Relaxed structures from a DFT study of these cases:
- W on In's site with added H near the interface of amorphous Al2O3 on bixbyite In2O3(001)
- W on In's site near the interface of amorphous Al2O3 on bixbyite In2O3(001)

They can include metastable forms and reference structures, such as a clean host or a free molecule. Learned potentials proposed many of the starting structures, and made any amorphous part.

A periodic cell (Al44HIn47O138W, charge +4), relaxed in r2SCAN:
231
Lattice="10.1571 0 0 0 10.1571 0 0 0 26.5713" pbc="T T T"
O 6.525 4.077 0.085
O 1.988 4.542 0.302
O 3.896 9.498 0.327
In 2.699 7.802 0.943
In 7.893 2.724 1.097
In 0.095 4.989 1.079
In 7.614 7.781 1.134
In 0.228 9.858 1.053
In 5.31 0.594 1.227
In 2.722 2.795 1.232
In 5.366 5.451 1.253
O 9.326 1.265 2.084
O 1.211 6.462 2.135
O 6.322 9.122 2.132
O 4.225 4.049 2.222
O 4.019 6.812 2.329
O 1.731 9.19 2.403
O 3.684 1.351 2.536
O 8.754 4.153 2.477
O 6.807 6.362 2.523
O 9.084 8.683 2.464
O 6.524 1.767 2.611
O 1.393 3.644 2.688
In 7.837 0.144 3.299
In 2.669 5.265 3.283
In 0.489 7.783 3.626
In 5.527 7.777 3.641
In 4.934 2.691 3.738
In 9.986 2.689 3.652
In 2.675 0.17 3.962
In 7.803 5.241 4.037
O 1.352 1.712 4.821
O 6.449 3.695 4.833
O 9.122 6.826 4.809
O 4.02 8.74 4.754
O 8.749 1.279 4.871
O 3.664 4.162 4.901
O 1.745 6.362 4.877
O 6.806 9.213 4.858
O 6.33 6.457 5.238
O 1.262 9.119 5.206
O 4.108 1.353 5.274
O 9.211 4.043 5.258
In 0.159 0.507 6.179
In 2.686 2.721 6.172
In 7.785 2.707 6.191
In 5.228 4.913 6.198
In 0.171 5.598 6.176
In 2.686 7.788 6.171
In 7.764 7.792 6.174
In 5.24 9.975 6.163
O 6.343 1.361 7.176
O 1.258 4.061 7.204
O 4.121 6.448 7.203
O 9.194 9.143 7.177
O 3.664 9.207 7.54
O 1.71 1.302 7.571
O 6.8 4.122 7.582
O 8.743 6.38 7.582
O 1.359 6.83 7.644
O 6.44 8.742 7.648
O 9.099 1.759 7.662
O 4.02 3.669 7.664
In 7.761 0.178 8.351
In 2.69 5.249 8.358
In 0.493 2.716 8.711
In 5.56 2.689 8.706
In 4.882 7.801 8.701
In 9.973 7.811 8.695
In 2.685 0.176 9.037
In 7.776 5.247 9.065
O 6.781 1.261 9.942
O 4.013 1.734 9.924
O 6.401 6.818 9.94
O 1.329 8.785 9.877
O 8.734 9.251 9.941
O 9.131 3.679 9.98
O 1.753 4.133 9.964
O 3.621 6.378 9.955
O 1.231 1.385 10.34
O 6.371 4.056 10.325
O 4.108 9.149 10.313
O 9.183 6.457 10.361
In 7.741 2.674 11.238
In 0.212 4.934 11.189
In 5.179 5.552 11.165
In 2.704 7.845 11.226
In 7.757 7.84 11.202
In 0.124 10.026 11.246
In 5.196 0.53 11.267
In 2.643 2.659 11.289
O 4.115 4.008 12.174
O 6.292 9.094 12.234
O 1.302 6.455 12.254
O 9.161 1.414 12.382
O 6.394 1.789 12.647
O 1.703 9.213 12.639
O 1.242 3.701 12.725
O 4.134 6.827 12.685
O 9.082 8.772 12.659
O 3.558 1.325 12.844
O 7.036 6.253 12.796
O 8.481 4.172 12.881
In 2.748 5.242 13.284
In 7.678 0.136 13.405
In 0.446 7.807 13.685
In 4.847 2.717 13.822
In 9.983 2.693 13.923
In 5.461 7.893 13.873
W 7.803 5.321 14.205
In 2.524 0.102 14.28
O 3.763 4.322 14.83
O 8.739 6.823 14.789
O 6.994 8.905 14.866
H 0.914 5.646 15.01
O 1.617 6.322 14.98
O 4.113 9.044 15.003
O 0.995 1.389 15.1
O 6.863 3.608 15.055
O 8.646 1.1 15.194
O 5.718 1.282 15.195
O 9.364 4.384 15.201
O 6.256 5.927 15.187
O 1.035 8.868 15.439
Al 7.214 1.943 15.762
Al 7.943 8.051 16.019
Al 4.716 0.147 16.117
Al 10.098 0.133 16.127
O 3.272 1.159 16.232
O 1.477 3.849 16.346
Al 6.137 4.61 16.408
Al 3.09 4.659 16.429
Al 1.537 7.281 16.679
Al 1.835 2.053 16.754
Al 10.039 4.701 16.846
O 9.086 9.016 16.943
O 4.67 3.973 17.133
O 10.155 6.449 17.144
O 6.995 7.455 17.333
O 7.589 4.79 17.424
O 2.798 6.103 17.42
O 7.18 2.072 17.484
O 5.583 9.843 17.543
O 0.582 1.035 17.561
O 1.397 8.447 18.03
O 2.431 2.829 18.388
O 9.73 3.793 18.357
Al 7.591 6.23 18.479
Al 9.813 8.148 18.452
Al 4.164 3.149 18.637
Al 7.986 3.224 18.625
Al 5.836 8.255 18.602
Al 6.46 0.807 18.688
O 4.095 7.929 18.873
Al 0.744 0.691 19.329
O 4.961 1.739 19.342
Al 2.596 8.711 19.334
Al 1.088 3.57 19.397
Al 3.259 6.188 19.39
O 6.209 6.623 19.433
O 8.896 6.939 19.474
O 4.221 4.571 19.639
O 6.824 9.442 19.588
O 9.708 9.541 19.634
O 2.454 0.264 19.718
O 6.837 3.986 19.698
O 7.72 1.63 19.837
O 1.806 4.975 20.116
O 0.333 2.178 20.22
O 2.092 7.351 20.295
Al 5.931 5.384 20.663
Al 8.226 9.801 20.704
Al 3.963 0.993 20.8
Al 6.505 2.632 20.937
O 4.291 6.281 21.204
Al 8.585 6.785 21.318
Al 3.739 4.244 21.447
O 3.127 2.489 21.47
O 5.608 1.237 21.698
Al 9.335 2.297 21.656
Al 1.662 6.19 21.655
O 3.754 9.513 21.747
O 5.462 3.964 21.794
O 7.321 5.686 21.753
O 7.89 8.372 21.806
O 9.135 0.56 22.002
O 10.066 6.123 22.026
O 7.806 2.995 22.061
Al 4.005 7.73 22.217
O 0.193 3.424 22.535
O 2.481 4.696 22.593
Al 1.867 2.876 22.832
O 1.486 0.988 22.893
O 2.408 7.379 22.857
Al 6.982 4.247 23.126
Al 2.928 0.007 23.189
Al 0.008 0.086 23.401
Al 6.952 8.303 23.383
Al 5.753 1.196 23.473
Al 9.988 4.976 23.452
O 5.232 7.757 23.494
O 0.116 8.585 23.938
O 6.923 10.039 23.976
O 4.111 0.958 24.07
O 6.196 2.75 24.135
O 8.457 4.672 24.189
O 6.147 5.414 24.167
O 7.972 7.372 24.441
O 1.708 3.183 24.601
O 0.9 5.891 24.571
Al 1.771 7.729 24.555
O 2.504 9.382 24.648
O 9.511 1.095 24.755
Al 4.854 6.376 24.902
Al 2.36 4.912 25.21
O 4.132 4.606 25.282
Al 7.5 5.79 25.3
Al 7.949 0.387 25.374
Al 9.46 7.796 25.401
O 3.156 6.831 25.453
Al 0.5 2.283 25.57
Al 5.3 3.294 25.561
Al 3.249 0.505 25.739
O 6.04 6.76 26.293
O 0.898 8.097 26.313
O 8.63 9.181 26.301
O 4.247 2.032 26.409
O 1.615 1.195 26.518
O 6.956 1.217 26.497
O 9.62 3.257 26.551
O 8.814 6.363 26.553

A periodic cell (Al44HIn47O138W, charge +3, net moment 1 μB), relaxed in r2SCAN:
231
Lattice="10.1571 0 0 0 10.1571 0 0 0 26.5713" pbc="T T T"
O 6.512 4.08 0.092
O 1.977 4.537 0.301
O 3.889 9.499 0.324
In 2.691 7.803 0.949
In 7.887 2.727 1.102
In 0.089 4.991 1.088
In 7.611 7.785 1.142
In 0.221 9.861 1.056
In 5.301 0.594 1.231
In 2.716 2.796 1.242
In 5.36 5.457 1.259
O 9.321 1.269 2.079
O 1.21 6.465 2.133
O 6.315 9.123 2.128
O 4.219 4.05 2.221
O 4.016 6.814 2.331
O 1.728 9.193 2.401
O 3.679 1.351 2.537
O 8.749 4.155 2.475
O 6.806 6.363 2.521
O 9.084 8.686 2.463
O 6.518 1.767 2.61
O 1.386 3.65 2.688
In 7.833 0.146 3.304
In 2.669 5.265 3.293
In 0.488 7.784 3.633
In 4.932 2.692 3.746
In 9.986 2.688 3.661
In 5.528 7.777 3.65
In 2.675 0.169 3.971
In 7.802 5.24 4.044
O 1.356 1.713 4.822
O 6.452 3.694 4.824
O 9.123 6.821 4.801
O 4.017 8.738 4.75
O 6.807 9.207 4.848
O 8.754 1.278 4.863
O 3.665 4.157 4.9
O 1.742 6.364 4.874
O 6.331 6.454 5.234
O 1.265 9.119 5.202
O 4.108 1.35 5.27
O 9.217 4.042 5.254
In 0.166 0.506 6.19
In 2.692 2.718 6.188
In 7.79 2.705 6.196
In 5.231 4.909 6.209
In 0.175 5.593 6.188
In 2.686 7.784 6.182
In 7.77 7.787 6.177
In 5.241 9.973 6.169
O 6.351 1.362 7.157
O 1.269 4.057 7.208
O 4.114 6.442 7.192
O 9.204 9.128 7.164
O 3.663 9.205 7.533
O 1.722 1.294 7.573
O 9.118 1.748 7.646
O 6.809 4.123 7.561
O 8.75 6.37 7.566
O 1.361 6.824 7.644
O 6.435 8.744 7.621
O 4.027 3.667 7.665
In 7.771 0.166 8.342
In 2.691 5.242 8.39
In 0.508 2.71 8.729
In 5.574 2.689 8.715
In 4.885 7.793 8.699
In 9.972 7.79 8.714
In 2.692 0.167 9.053
In 7.79 5.236 9.063
O 6.797 1.249 9.905
O 4.029 1.724 9.915
O 9.144 3.664 9.934
O 3.65 6.37 9.947
O 6.423 6.823 9.876
O 1.34 8.764 9.885
O 8.738 9.223 9.915
O 1.736 4.137 9.993
O 1.253 1.368 10.346
O 6.387 4.049 10.296
O 4.109 9.143 10.301
O 9.194 6.434 10.358
In 7.776 2.655 11.214
In 5.239 5.579 11.183
In 2.716 7.821 11.24
In 7.752 7.818 11.212
In 0.122 9.998 11.241
In 5.221 0.508 11.26
In 2.675 2.663 11.289
In 0.161 4.895 11.273
O 4.158 4.013 12.142
O 6.298 9.084 12.233
O 1.312 6.435 12.28
O 9.186 1.348 12.364
O 6.417 1.771 12.575
O 9.081 8.762 12.627
O 6.905 6.25 12.662
O 4.106 6.868 12.664
O 1.708 9.196 12.658
O 3.607 1.344 12.843
O 1.301 3.667 12.755
O 8.587 4.035 12.775
In 2.798 5.247 13.253
In 7.666 0.134 13.428
In 0.413 7.803 13.681
In 4.938 2.754 13.794
In 10.039 2.599 13.883
In 5.541 7.804 13.894
W 7.789 5.277 14.05
In 2.596 0.078 14.233
O 9.247 6.228 14.328
O 3.825 4.363 14.809
O 7.135 8.818 14.823
O 6.678 3.722 14.917
H 1.038 5.785 15.017
O 4.255 9.184 14.955
O 1.084 1.291 15.098
O 5.98 1.398 15.143
O 6.253 6.109 15.104
O 1.881 6.262 15.107
O 8.684 0.959 15.226
O 9.029 3.635 15.497
O 0.935 8.755 15.511
Al 7.513 2.246 15.715
Al 4.871 0.343 15.986
Al 10.102 0.097 16.129
Al 6.011 4.782 16.247
O 3.427 1.282 16.278
O 1.482 3.8 16.259
Al 3.021 4.768 16.341
Al 7.344 8.955 16.508
Al 1.889 2.037 16.727
Al 10.006 4.512 16.72
Al 1.405 7.21 16.732
O 10.087 6.246 16.946
O 4.618 4.095 17.118
O 8.969 9.186 17.131
O 5.988 9.96 17.253
O 7.43 4.859 17.39
O 6.84 7.573 17.396
O 7.296 2.131 17.488
O 2.72 6.079 17.541
O 0.645 1.012 17.554
O 1.276 8.376 18.098
Al 7.631 6.333 18.338
O 2.386 2.847 18.388
O 9.685 3.84 18.357
Al 7.923 3.442 18.485
Al 4.141 3.155 18.56
Al 9.714 8.352 18.559
Al 6.519 0.868 18.669
O 4.083 8.038 18.843
Al 5.807 8.131 18.803
O 4.926 1.686 19.242
Al 0.747 0.761 19.339
Al 2.55 8.698 19.335
Al 1.041 3.609 19.366
Al 3.163 6.095 19.394
O 6.28 6.541 19.45
O 8.885 7.018 19.43
O 6.721 9.441 19.582
O 2.429 0.254 19.723
O 6.817 3.9 19.726
O 4.186 4.515 19.666
O 9.686 9.659 19.744
O 7.671 1.484 19.975
O 1.75 4.99 20.126
O 0.317 2.228 20.235
O 2.137 7.344 20.337
Al 5.948 5.331 20.668
Al 8.136 9.919 20.746
Al 3.952 0.977 20.763
Al 6.532 2.594 20.968
O 4.327 6.277 21.184
Al 8.555 6.817 21.296
O 3.126 2.46 21.484
Al 3.756 4.196 21.457
O 5.572 1.235 21.701
Al 9.335 2.312 21.677
Al 1.648 6.181 21.674
O 3.744 9.507 21.745
O 5.474 3.946 21.821
O 7.335 5.676 21.754
O 7.837 8.404 21.788
O 10.042 6.151 22.018
O 9.11 0.591 22.073
O 7.808 2.997 22.099
Al 3.99 7.716 22.197
O 0.187 3.443 22.56
O 2.491 4.684 22.579
Al 1.861 2.874 22.835
O 1.476 0.993 22.901
O 2.408 7.359 22.873
Al 6.971 4.25 23.138
Al 2.924 0.012 23.182
Al 0.004 0.094 23.423
Al 9.957 4.998 23.446
Al 6.926 8.314 23.382
Al 5.73 1.202 23.479
O 5.21 7.762 23.492
O 0.108 8.584 23.941
O 6.9 10.048 23.983
O 4.096 0.961 24.08
O 6.181 2.751 24.147
O 8.441 4.684 24.204
O 6.134 5.425 24.166
O 7.957 7.386 24.434
O 1.718 3.173 24.607
O 0.897 5.882 24.56
Al 1.764 7.731 24.561
O 2.491 9.386 24.643
O 9.511 1.094 24.786
Al 4.839 6.384 24.901
Al 2.349 4.904 25.21
O 4.123 4.611 25.281
Al 7.484 5.808 25.302
Al 7.936 0.394 25.378
Al 9.445 7.807 25.402
O 3.144 6.835 25.465
Al 0.499 2.29 25.581
Al 5.287 3.297 25.572
Al 3.238 0.507 25.74
O 6.029 6.765 26.291
O 0.886 8.099 26.312
O 8.614 9.185 26.303
O 4.236 2.035 26.414
O 1.61 1.197 26.527
O 6.945 1.225 26.501
O 8.804 6.373 26.548
O 9.613 3.267 26.551

A periodic cell (Al44HIn47O138W, charge +3, net moment 1 μB), relaxed in r2SCAN:
231
Lattice="10.1571 0 0 0 10.1571 0 0 0 26.5713" pbc="T T T"
O 6.513 4.062 0.098
O 1.981 4.532 0.295
O 3.891 9.492 0.331
In 2.692 7.795 0.948
In 7.887 2.715 1.105
In 0.092 4.978 1.087
In 7.612 7.774 1.139
In 0.223 9.853 1.059
In 5.304 0.588 1.235
In 2.717 2.791 1.237
In 5.363 5.446 1.258
O 9.322 1.259 2.089
O 1.207 6.456 2.137
O 6.318 9.114 2.133
O 4.217 4.044 2.226
O 4.015 6.806 2.331
O 1.727 9.185 2.406
O 3.676 1.346 2.54
O 8.747 4.147 2.481
O 6.804 6.356 2.526
O 9.081 8.677 2.466
O 6.516 1.76 2.616
O 1.383 3.642 2.687
In 7.831 0.138 3.309
In 2.664 5.259 3.295
In 0.484 7.776 3.636
In 4.927 2.686 3.75
In 9.98 2.685 3.666
In 5.522 7.773 3.653
In 2.668 0.165 3.975
In 7.796 5.235 4.049
O 1.347 1.709 4.828
O 6.443 3.689 4.837
O 9.114 6.821 4.811
O 4.011 8.734 4.758
O 8.743 1.276 4.873
O 3.658 4.153 4.905
O 1.736 6.359 4.88
O 6.798 9.206 4.859
O 6.322 6.45 5.241
O 1.253 9.116 5.21
O 4.101 1.347 5.278
O 9.206 4.039 5.264
In 0.152 0.502 6.198
In 2.681 2.716 6.193
In 7.777 2.701 6.208
In 5.219 4.908 6.215
In 0.163 5.594 6.195
In 2.676 7.783 6.189
In 7.758 7.788 6.188
In 5.232 9.97 6.181
O 6.336 1.359 7.184
O 1.256 4.057 7.211
O 4.106 6.443 7.205
O 9.184 9.135 7.184
O 3.652 9.204 7.542
O 1.706 1.296 7.577
O 6.792 4.121 7.581
O 8.732 6.371 7.576
O 6.424 8.742 7.643
O 9.098 1.748 7.662
O 4.015 3.666 7.673
O 1.346 6.825 7.652
In 7.751 0.172 8.375
In 2.681 5.245 8.394
In 0.486 2.715 8.731
In 5.558 2.694 8.734
In 4.871 7.794 8.718
In 9.954 7.797 8.722
In 2.676 0.171 9.056
In 7.764 5.247 9.076
O 6.778 1.271 9.949
O 4.008 1.731 9.928
O 6.4 6.823 9.919
O 1.318 8.777 9.88
O 8.715 9.229 9.949
O 9.114 3.667 9.955
O 1.719 4.138 9.984
O 3.633 6.37 9.963
O 1.231 1.378 10.342
O 6.364 4.064 10.329
O 4.094 9.149 10.311
O 9.169 6.445 10.359
In 5.217 5.585 11.227
In 2.69 7.832 11.236
In 7.739 7.81 11.246
In 5.19 0.524 11.283
In 2.645 2.665 11.298
In 7.742 2.693 11.263
In 0.147 4.903 11.251
In 0.108 10.023 11.253
O 4.127 4.011 12.17
O 6.279 9.101 12.239
O 1.26 6.442 12.264
O 9.156 1.401 12.376
O 6.395 1.794 12.647
O 1.694 9.218 12.638
O 1.275 3.675 12.737
O 4.06 6.849 12.679
O 9.079 8.778 12.659
O 3.575 1.326 12.844
O 8.58 4.188 12.823
O 6.907 6.302 12.781
In 2.74 5.239 13.271
In 7.666 0.134 13.408
In 0.441 7.809 13.689
In 4.867 2.733 13.822
In 9.964 2.707 13.92
In 5.491 7.814 13.886
W 7.851 5.354 14.215
In 2.543 0.095 14.273
O 3.769 4.33 14.82
O 8.795 6.867 14.778
O 6.993 8.93 14.88
O 6.858 3.601 15.02
H 0.92 5.655 15.018
O 1.638 6.317 14.999
O 4.13 9.026 14.992
O 1.012 1.399 15.095
O 8.658 1.112 15.199
O 5.728 1.282 15.197
O 9.382 4.387 15.243
O 6.231 5.987 15.166
O 1.053 8.871 15.443
Al 7.22 1.96 15.754
Al 7.958 8.063 16.002
Al 4.737 0.128 16.098
Al 10.108 0.148 16.116
O 3.291 1.145 16.237
Al 6.159 4.652 16.348
O 1.512 3.857 16.376
Al 3.115 4.684 16.415
Al 1.861 2.053 16.743
Al 1.554 7.301 16.667
Al 10.075 4.71 16.855
O 9.105 9.023 16.938
O 4.698 3.998 17.118
O 0.021 6.463 17.169
O 7.021 7.474 17.336
O 7.575 4.786 17.438
O 2.817 6.117 17.429
O 7.203 2.062 17.488
O 5.584 9.843 17.548
O 0.598 1.044 17.556
O 1.415 8.459 18.03
O 2.459 2.812 18.4
O 9.742 3.807 18.368
Al 9.827 8.14 18.434
Al 7.6 6.239 18.465
Al 4.194 3.158 18.611
Al 7.986 3.253 18.597
Al 5.849 8.257 18.593
Al 6.476 0.804 18.681
O 4.111 7.931 18.887
Al 0.756 0.685 19.314
O 4.983 1.75 19.348
Al 2.608 8.709 19.333
Al 1.109 3.558 19.39
Al 3.276 6.189 19.375
O 6.22 6.618 19.429
O 8.903 6.939 19.473
O 4.24 4.573 19.631
O 6.83 9.437 19.586
O 9.721 9.535 19.629
O 2.467 0.26 19.723
O 6.846 3.967 19.709
O 7.734 1.607 19.858
O 1.83 4.957 20.127
O 0.347 2.168 20.215
O 2.1 7.342 20.288
Al 5.936 5.37 20.65
Al 8.234 9.809 20.689
Al 3.963 0.994 20.791
Al 6.504 2.616 20.931
O 4.296 6.273 21.206
Al 8.584 6.784 21.306
Al 3.734 4.245 21.434
O 3.127 2.486 21.473
Al 9.327 2.292 21.632
Al 1.667 6.183 21.645
O 5.602 1.23 21.704
O 5.46 3.958 21.794
O 7.322 5.683 21.751
O 7.895 8.373 21.802
O 3.757 9.508 21.75
O 9.142 0.557 22.001
O 10.068 6.12 22.018
O 7.801 2.982 22.069
Al 4.007 7.725 22.212
O 0.188 3.418 22.522
O 2.484 4.691 22.6
Al 1.864 2.872 22.824
O 1.491 0.984 22.901
O 2.409 7.373 22.854
Al 6.976 4.243 23.117
Al 2.933 0.004 23.189
Al 0.008 0.086 23.399
Al 9.987 4.972 23.439
Al 6.955 8.301 23.373
Al 5.753 1.193 23.474
O 5.234 7.752 23.492
O 0.117 8.584 23.94
O 6.922 10.035 23.976
O 4.114 0.952 24.078
O 6.193 2.745 24.141
O 8.457 4.672 24.183
O 6.147 5.408 24.168
O 7.972 7.373 24.439
Al 1.771 7.723 24.549
O 1.697 3.18 24.595
O 0.896 5.888 24.566
O 2.507 9.374 24.647
O 9.509 1.089 24.758
Al 4.853 6.37 24.901
Al 2.354 4.905 25.202
O 4.128 4.599 25.282
Al 7.503 5.793 25.291
Al 7.946 0.381 25.375
Al 9.461 7.793 25.401
O 3.154 6.824 25.45
Al 0.494 2.279 25.57
Al 5.295 3.287 25.565
Al 3.247 0.498 25.741
O 6.039 6.752 26.293
O 0.898 8.092 26.313
O 8.629 9.175 26.303
O 4.241 2.025 26.414
O 1.611 1.19 26.517
O 6.953 1.207 26.503
O 9.613 3.25 26.554
O 8.812 6.359 26.551

A periodic cell (Al44HIn47O138W, charge +4), relaxed in r2SCAN:
231
Lattice="10.1571 0 0 0 10.1571 0 0 0 26.5713" pbc="T T T"
O 6.522 4.088 0.086
O 1.985 4.545 0.308
O 3.894 9.502 0.324
In 2.696 7.807 0.945
In 7.892 2.733 1.096
In 0.092 5 1.08
In 7.612 7.789 1.137
In 0.225 9.863 1.051
In 5.307 0.599 1.226
In 2.72 2.799 1.238
In 5.361 5.46 1.253
O 9.325 1.272 2.079
O 1.211 6.468 2.134
O 6.319 9.129 2.129
O 4.225 4.054 2.221
O 4.018 6.817 2.331
O 1.73 9.196 2.4
O 3.686 1.356 2.535
O 8.755 4.159 2.473
O 6.806 6.367 2.519
O 9.084 8.69 2.463
O 6.524 1.773 2.61
O 1.395 3.65 2.692
In 7.836 0.151 3.296
In 2.67 5.269 3.283
In 9.988 2.693 3.649
In 0.489 7.789 3.624
In 5.529 7.782 3.639
In 4.936 2.696 3.737
In 2.677 0.174 3.958
In 7.804 5.246 4.032
O 4.022 8.745 4.748
O 1.356 1.718 4.819
O 6.453 3.702 4.824
O 9.125 6.827 4.801
O 6.811 9.215 4.849
O 8.754 1.283 4.865
O 3.667 4.165 4.899
O 1.746 6.366 4.874
O 6.333 6.461 5.232
O 1.267 9.124 5.2
O 4.108 1.358 5.268
O 9.217 4.048 5.251
In 0.167 0.513 6.173
In 2.69 2.724 6.17
In 7.793 2.715 6.182
In 5.234 4.916 6.193
In 0.175 5.599 6.173
In 2.688 7.792 6.164
In 7.77 7.792 6.164
In 5.243 9.98 6.151
O 6.35 1.368 7.15
O 1.262 4.062 7.206
O 4.121 6.449 7.189
O 9.206 9.139 7.157
O 3.666 9.213 7.531
O 1.718 1.302 7.573
O 6.809 4.125 7.57
O 8.753 6.381 7.575
O 1.366 6.832 7.638
O 6.443 8.748 7.625
O 9.111 1.766 7.654
O 4.026 3.672 7.659
In 7.772 0.177 8.313
In 2.694 5.249 8.35
In 0.509 2.71 8.717
In 5.567 2.686 8.694
In 4.883 7.806 8.679
In 9.984 7.812 8.688
In 2.692 0.175 9.041
In 7.788 5.242 9.058
O 6.787 1.235 9.897
O 4.025 1.731 9.921
O 3.62 6.385 9.936
O 6.406 6.822 9.887
O 1.34 8.777 9.886
O 8.754 9.261 9.905
O 9.156 3.677 9.983
O 1.772 4.13 9.97
O 6.388 4.043 10.307
O 4.113 9.147 10.304
O 1.246 1.379 10.354
O 9.183 6.453 10.361
In 5.175 5.552 11.117
In 7.749 7.875 11.15
In 7.769 2.617 11.187
In 0.239 4.946 11.19
In 2.719 7.842 11.238
In 0.134 10.004 11.25
In 5.214 0.512 11.253
In 2.667 2.659 11.295
O 4.133 4.019 12.163
O 6.295 9.07 12.239
O 1.331 6.451 12.257
O 9.187 1.369 12.388
O 6.407 1.758 12.573
O 6.928 6.195 12.6
O 9.077 8.752 12.623
O 1.244 3.704 12.749
O 4.142 6.86 12.676
O 1.707 9.191 12.669
O 3.583 1.354 12.862
O 8.428 4.01 12.862
In 2.787 5.26 13.285
In 7.671 0.125 13.438
In 0.411 7.787 13.693
In 4.926 2.747 13.804
In 10.072 2.574 13.913
In 5.481 7.875 13.911
W 7.687 5.285 13.953
In 2.574 0.078 14.253
O 9.116 6.237 14.313
O 3.842 4.394 14.835
O 7.107 8.796 14.823
O 6.7 3.751 14.929
H 1.006 5.756 15.046
O 1.798 6.318 15.025
O 4.239 9.212 14.98
O 1.077 1.28 15.121
O 5.986 1.429 15.15
O 6.271 6.09 15.087
O 8.671 0.907 15.235
O 9.057 3.531 15.536
O 0.925 8.764 15.511
Al 7.55 2.242 15.731
Al 4.875 0.376 16.003
Al 10.094 0.076 16.153
O 1.494 3.784 16.238
O 3.426 1.304 16.272
Al 6.014 4.773 16.279
Al 3.052 4.699 16.397
Al 7.335 8.943 16.515
Al 1.883 2.025 16.748
Al 10.013 4.468 16.73
Al 1.398 7.188 16.725
O 10.089 6.202 16.891
O 4.641 4.058 17.14
O 8.96 9.16 17.142
O 5.993 9.964 17.246
O 7.45 4.851 17.382
O 6.817 7.551 17.383
O 7.302 2.124 17.494
O 2.72 6.061 17.511
O 0.641 1 17.57
O 1.268 8.35 18.092
Al 7.633 6.326 18.34
O 2.39 2.861 18.382
O 9.694 3.828 18.371
Al 7.934 3.421 18.506
Al 4.15 3.138 18.594
Al 9.714 8.352 18.578
Al 6.522 0.858 18.676
O 4.074 8.01 18.832
Al 5.8 8.113 18.812
O 4.924 1.662 19.243
Al 2.546 8.69 19.331
Al 0.747 0.756 19.362
Al 1.047 3.608 19.39
Al 3.173 6.102 19.406
O 6.282 6.526 19.446
O 8.889 7.008 19.424
O 6.723 9.427 19.576
O 2.431 0.247 19.715
O 6.809 3.893 19.722
O 4.188 4.515 19.671
O 9.687 9.655 19.756
O 7.671 1.48 19.972
O 1.758 4.996 20.127
O 0.324 2.225 20.249
O 2.131 7.345 20.337
Al 5.952 5.329 20.677
Al 3.96 0.967 20.775
Al 8.134 9.917 20.759
Al 6.54 2.592 20.978
O 4.331 6.286 21.177
Al 8.561 6.814 21.305
O 3.131 2.458 21.477
Al 3.762 4.191 21.465
O 5.582 1.231 21.704
Al 9.348 2.311 21.701
Al 1.653 6.183 21.682
O 3.746 9.506 21.746
O 5.479 3.944 21.823
O 7.34 5.671 21.752
O 7.837 8.401 21.788
O 10.047 6.148 22.022
O 9.111 0.589 22.079
O 7.818 3 22.099
Al 3.997 7.717 22.204
O 0.199 3.447 22.57
O 2.5 4.683 22.581
Al 1.871 2.874 22.845
O 1.48 0.993 22.898
O 2.414 7.361 22.875
Al 6.978 4.248 23.147
Al 2.925 0.01 23.186
Al 0.011 0.09 23.43
Al 6.931 8.313 23.389
Al 5.734 1.199 23.485
Al 9.962 5 23.456
O 5.215 7.763 23.496
O 0.112 8.58 23.941
O 6.906 10.047 23.985
O 4.098 0.962 24.078
O 6.186 2.751 24.146
O 8.446 4.681 24.209
O 6.139 5.426 24.166
O 7.964 7.381 24.435
O 1.731 3.173 24.615
O 0.904 5.883 24.563
Al 1.767 7.731 24.564
O 2.49 9.389 24.646
O 9.518 1.095 24.788
Al 4.845 6.386 24.903
Al 2.357 4.909 25.218
O 4.131 4.615 25.288
Al 7.486 5.804 25.307
Al 7.942 0.396 25.379
Al 9.449 7.806 25.403
O 3.15 6.837 25.466
Al 0.505 2.291 25.584
Al 5.294 3.299 25.572
Al 3.241 0.509 25.742
O 6.034 6.77 26.292
O 0.89 8.099 26.314
O 8.619 9.186 26.303
O 4.242 2.037 26.413
O 1.615 1.198 26.531
O 6.95 1.229 26.5
O 9.621 3.271 26.552
O 8.807 6.374 26.551
